Relaxed structures: I41/amd Sn(110) on Pm-3m LaPb3(110)

8 cells of Sn(110) on 3 of LaPb3(110), with [1-11] along [1-11]; the film is strained by +1.5% and −3.7% in the plane and +1.2% along its normal. The learned potential PET-MAD placed the film on the substrate, for up to three pairs of terminations. DFT then relaxed up to 6 Å on each side of the interface, with the rest of the substrate held and the rest of the film rigid, and the same atoms of each slab alone.

The interface (La12Pb36Sn48), relaxed in r2SCAN+rVV10:
96
Lattice="4.921 6.9593 0 -9.842 6.9593 0 0 0 38.4" pbc="T T F"
Pb -7.381 5.309 6.894
Pb -2.459 5.309 6.894
Pb 2.462 5.309 6.894
Pb -7.383 8.609 6.88
Pb -2.462 8.609 6.88
Pb 2.459 8.609 6.88
Pb 0 0.004 8.316
Pb -4.921 6.963 8.316
Pb 0 6.963 8.316
La -4.922 3.485 8.656
La -0.001 3.485 8.656
La -4.922 10.445 8.656
Pb -7.379 5.241 10.274
Pb -2.458 5.241 10.274
Pb 2.463 5.241 10.274
Pb -7.377 8.685 10.27
Pb -2.456 8.685 10.27
Pb 2.465 8.685 10.27
La 0 0 12.024
Pb -4.921 3.48 12.024
Pb 0 3.48 12.024
La -4.921 6.959 12.024
La 0 6.959 12.024
Pb -4.921 10.439 12.024
Pb -2.46 1.74 13.764
Pb -7.381 5.219 13.764
Pb -2.461 5.219 13.764
Pb 2.461 5.22 13.764
Pb -7.381 8.699 13.764
Pb -2.461 8.699 13.764
La -4.904 3.495 15.421
La 0.008 3.46 15.447
Pb -9.804 6.943 15.419
Pb -0.012 6.969 15.436
La -4.917 10.42 15.4
Pb -4.947 6.956 15.624
Pb 2.418 5.183 17.123
Pb -2.463 1.831 17.157
Pb -7.354 5.234 17.239
Pb -2.518 8.669 17.197
Pb -2.482 5.267 17.272
Pb -7.404 8.653 17.285
La 4.763 6.89 18.794
La 0.051 7.003 18.834
Pb -4.976 10.34 18.809
Pb -4.877 3.572 18.973
Pb 0.208 3.518 19.076
La -5.568 6.929 19.792
Sn -2.726 8.49 20.35
Sn -2.195 2.055 20.439
Sn -2.479 5.117 20.659
Sn -2.651 11.506 20.679
Sn 2.23 5.481 20.813
Sn -8.514 7.705 21.519
Sn -6.311 9.891 21.493
Sn -0.086 8.721 21.735
Sn -0.276 5.726 22.71
Sn -4.612 4.628 22.847
Sn 3.969 6.396 23.097
Sn -4.075 10.897 23.198
Sn -6.238 7.119 23.267
Sn -2.474 1.99 23.427
Sn 1.104 3.132 23.362
Sn -2.553 8.3 23.43
Sn 0.848 7.201 25.22
Sn -1.513 3.947 25.325
Sn 2.761 4.669 25.299
Sn -7.664 5.538 25.303
Sn -3.395 6.205 25.293
Sn -5.319 9.097 25.292
Sn -0.897 9.927 25.27
Sn 0.325 1.029 25.364
Sn -3.72 3.424 27.365
Sn 0.586 4.293 27.365
Sn -5.566 6.033 27.365
Sn -1.26 6.903 27.365
Sn 3.046 7.773 27.365
Sn -7.411 8.643 27.365
Sn -3.105 9.513 27.365
Sn -4.951 12.123 27.365
Sn -0.642 2.56 29.544
Sn -2.488 5.17 29.544
Sn 1.818 6.04 29.544
Sn -8.639 6.91 29.544
Sn -4.333 7.78 29.544
Sn -0.027 8.65 29.544
Sn -6.178 10.389 29.544
Sn -1.873 11.259 29.544
Sn -2.793 2.115 31.541
Sn 1.513 2.984 31.541
Sn -4.638 4.724 31.541
Sn -0.332 5.594 31.541
Sn 3.974 6.464 31.541
Sn -6.484 7.334 31.541
Sn -2.178 8.204 31.541
Sn -4.023 10.814 31.541

The strained slab of I41/amd Sn(110) alone (Sn48), relaxed in r2SCAN+rVV10:
48
Lattice="4.921 6.9593 0 -9.842 6.9593 0 0 0 24" pbc="T T F"
Sn -0.692 3.332 6.804
Sn -6.842 5.074 6.805
Sn -2.537 5.941 6.802
Sn 1.769 6.813 6.805
Sn -8.688 7.682 6.803
Sn -4.383 8.552 6.804
Sn -0.075 9.424 6.805
Sn -6.227 11.162 6.804
Sn 1.657 3.125 8.749
Sn -0.189 5.735 8.749
Sn -2.034 8.344 8.748
Sn -3.879 10.954 8.75
Sn -2.649 2.255 8.751
Sn -4.494 4.866 8.75
Sn 4.118 6.605 8.75
Sn -6.34 7.476 8.75
Sn 0.152 1.679 10.942
Sn -1.693 4.289 10.942
Sn 2.612 5.158 10.942
Sn -7.844 6.028 10.942
Sn -3.539 6.899 10.942
Sn 0.768 7.767 10.943
Sn -5.384 9.509 10.943
Sn -1.078 10.376 10.942
Sn -3.712 3.427 13.008
Sn 0.594 4.297 13.008
Sn -5.557 6.037 13.008
Sn -1.251 6.907 13.008
Sn 3.055 7.777 13.008
Sn -7.402 8.647 13.008
Sn -3.096 9.517 13.008
Sn -4.942 12.127 13.008
Sn -0.633 2.564 15.188
Sn -2.479 5.174 15.188
Sn 1.827 6.044 15.188
Sn -8.63 6.914 15.188
Sn -4.324 7.784 15.188
Sn -0.018 8.654 15.188
Sn -6.17 10.393 15.188
Sn -1.864 11.263 15.188
Sn -2.784 2.119 17.184
Sn 1.522 2.989 17.184
Sn -4.629 4.728 17.184
Sn -0.323 5.598 17.184
Sn 3.982 6.468 17.184
Sn -6.475 7.338 17.184
Sn -2.169 8.208 17.184
Sn -4.014 10.818 17.184

The interface (La12Pb36Sn48), relaxed in r2SCAN+rVV10:
96
Lattice="4.921 6.9593 0 -9.842 6.9593 0 0 0 38.4" pbc="T T F"
Pb -2.47 1.826 6.534
Pb -7.39 8.785 6.534
Pb -2.47 8.785 6.534
Pb -0.008 0.043 7.583
Pb -4.929 7.003 7.583
Pb -0.008 7.003 7.583
La -4.925 3.52 8.179
La -0.004 3.52 8.179
La -4.925 10.479 8.179
Pb -2.463 5.215 9.746
Pb 2.458 5.215 9.746
Pb -7.378 8.536 9.673
Pb -2.457 8.536 9.673
Pb 2.464 8.536 9.673
Pb -2.463 12.175 9.746
La -0.003 0.023 11.466
Pb -4.921 3.503 11.507
Pb 0 3.503 11.507
La -4.923 6.982 11.466
La -0.002 6.982 11.466
Pb -4.921 10.462 11.507
Pb -2.46 1.74 13.179
Pb -7.381 5.219 13.179
Pb -2.461 5.219 13.179
Pb 2.461 5.22 13.179
Pb -7.381 8.699 13.179
Pb -2.461 8.699 13.179
Pb -0.003 6.965 14.848
Pb 0.011 0.015 14.904
La -4.919 3.502 14.899
La 0.015 3.507 14.905
Pb -4.922 6.983 14.899
La -4.924 10.463 14.885
Pb -2.471 1.76 16.559
Pb -7.381 5.225 16.619
Pb -2.453 8.717 16.622
Pb -2.521 5.194 16.694
Pb 2.491 5.151 16.738
Pb -7.366 8.713 16.683
La 0.042 6.926 18.17
La -0.064 0.053 18.317
La -4.896 6.923 18.33
Pb -0.069 3.517 18.407
Pb -4.888 10.439 18.398
Pb 0.041 10.342 18.551
Pb -7.383 5.242 19.943
Sn -2.309 8.232 20.012
Sn 2.401 8.666 20.039
Pb 2.316 5.162 20.379
Pb -2.447 4.861 20.477
Sn 1.014 2.141 20.875
Sn -5.946 9.178 20.982
Sn 0.048 7.043 21.579
Sn -4.78 13.299 21.646
Sn -4.994 6.453 21.745
Sn -2.601 10.132 22.098
Sn 1.845 9.009 22.998
Sn -1.22 5.191 23.527
Sn -5.137 10.525 23.54
Sn -5.201 4.031 23.575
Sn -7.422 6.939 23.601
Sn 0.486 2.63 23.698
Sn 2.83 6.153 23.654
Sn -3.093 7.604 23.744
Sn -5.699 8.35 25.567
Sn -3.253 11.812 25.594
Sn -0.218 0.404 25.655
Sn -2.08 3.042 25.71
Sn 2.215 3.925 25.696
Sn 0.333 6.618 25.687
Sn -1.472 9.168 25.718
Sn -3.975 5.589 25.778
Sn -0.059 3.918 27.734
Sn -6.21 5.658 27.734
Sn -1.904 6.528 27.734
Sn 2.402 7.398 27.734
Sn -8.055 8.268 27.734
Sn -3.749 9.137 27.734
Sn 0.557 10.008 27.734
Sn -5.595 11.747 27.734
Sn -1.286 2.185 29.913
Sn -3.132 4.795 29.913
Sn 1.174 5.665 29.913
Sn -4.977 7.404 29.913
Sn -0.671 8.274 29.913
Sn -6.823 10.014 29.913
Sn -2.517 10.884 29.913
Sn -4.362 13.494 29.913
Sn 0.869 2.609 31.91
Sn -5.282 4.349 31.91
Sn -0.976 5.219 31.91
Sn 3.329 6.089 31.91
Sn -7.128 6.959 31.91
Sn -2.822 7.829 31.91
Sn 1.484 8.699 31.91
Sn -4.667 10.438 31.91

The interface (La12Pb36Sn48), relaxed in r2SCAN+rVV10:
96
Lattice="4.921 6.9593 0 -9.842 6.9593 0 0 0 38.4" pbc="T T F"
Pb -4.911 3.49 6.754
Pb 0.01 3.49 6.754
Pb -4.911 10.45 6.754
La -0.004 0.012 7.295
La -4.925 6.971 7.295
La -0.004 6.971 7.295
Pb -2.464 1.898 8.483
Pb -2.462 5.082 8.489
Pb 2.459 5.082 8.489
Pb -7.385 8.858 8.483
Pb -2.464 8.858 8.483
Pb -2.462 12.041 8.489
La -0.005 3.482 10.397
La -4.926 10.441 10.397
La -0.005 10.441 10.397
Pb -9.836 6.962 10.51
Pb -4.915 6.962 10.51
Pb 0.006 6.962 10.51
Pb -2.46 1.74 12.091
Pb -7.381 5.219 12.091
Pb -2.461 5.219 12.091
Pb 2.461 5.22 12.091
Pb -7.381 8.699 12.091
Pb -2.461 8.699 12.091
La 0 0 13.831
Pb -4.921 3.48 13.831
Pb 0 3.48 13.831
La -4.921 6.959 13.831
La 0 6.959 13.831
Pb -4.921 10.439 13.831
Pb -2.433 5.221 15.489
Pb -2.449 8.725 15.532
Pb 2.465 8.659 15.525
Pb -2.473 12.187 15.474
Pb 2.467 5.235 15.62
Pb -7.351 8.693 15.568
La -0.027 3.448 17.207
La -4.873 3.468 17.177
La -4.895 10.52 17.324
Pb -4.732 7.027 17.382
Pb -0.033 6.957 17.44
Pb -0.03 0.049 17.458
Pb -7.204 5.371 18.782
Pb -2.506 5.233 18.979
Pb -7.133 8.613 19.001
Pb -2.46 1.789 19.069
Pb -2.315 8.751 19.096
Pb 2.035 5.062 19.279
Sn -4.992 12.407 20.462
Sn 0.093 10.065 20.946
Sn -0.466 3.759 21.047
Sn -4.631 9.451 21.122
Sn -8.831 8.126 21.441
Sn -2.684 6.744 21.555
Sn 1.897 7.093 21.556
Sn -6.687 5.444 21.705
Sn -2.838 3.981 23.082
Sn -0.472 7.676 23.199
Sn -6.678 9.23 23.31
Sn -2.449 9.988 23.304
Sn 1.324 4.7 23.364
Sn -1.204 1.39 23.492
Sn -4.875 6.755 23.505
Sn -4.305 12.68 23.509
Sn -1.339 5.502 25.278
Sn -5.722 4.551 25.397
Sn 1.017 9.062 25.426
Sn 0.397 2.817 25.548
Sn 2.842 6.253 25.497
Sn -7.581 7.209 25.484
Sn -5.115 10.57 25.47
Sn -3.26 8.017 25.582
Sn -0.002 0.139 27.53
Sn -1.848 2.749 27.53
Sn 2.458 3.619 27.53
Sn -3.693 5.359 27.53
Sn 0.613 6.229 27.53
Sn -5.538 7.968 27.53
Sn -1.232 8.838 27.53
Sn -3.078 11.448 27.53
Sn 1.23 1.886 29.709
Sn -4.921 3.625 29.709
Sn -0.615 4.495 29.709
Sn 3.691 5.365 29.709
Sn -6.766 6.235 29.709
Sn -2.46 7.105 29.709
Sn 1.846 7.975 29.709
Sn -4.306 9.715 29.709
Sn -0.92 1.44 31.706
Sn -2.765 4.05 31.706
Sn 1.541 4.92 31.706
Sn -4.611 6.659 31.706
Sn -0.305 7.529 31.706
Sn -6.456 9.269 31.706
Sn -2.15 10.139 31.706
Sn -3.996 12.749 31.706
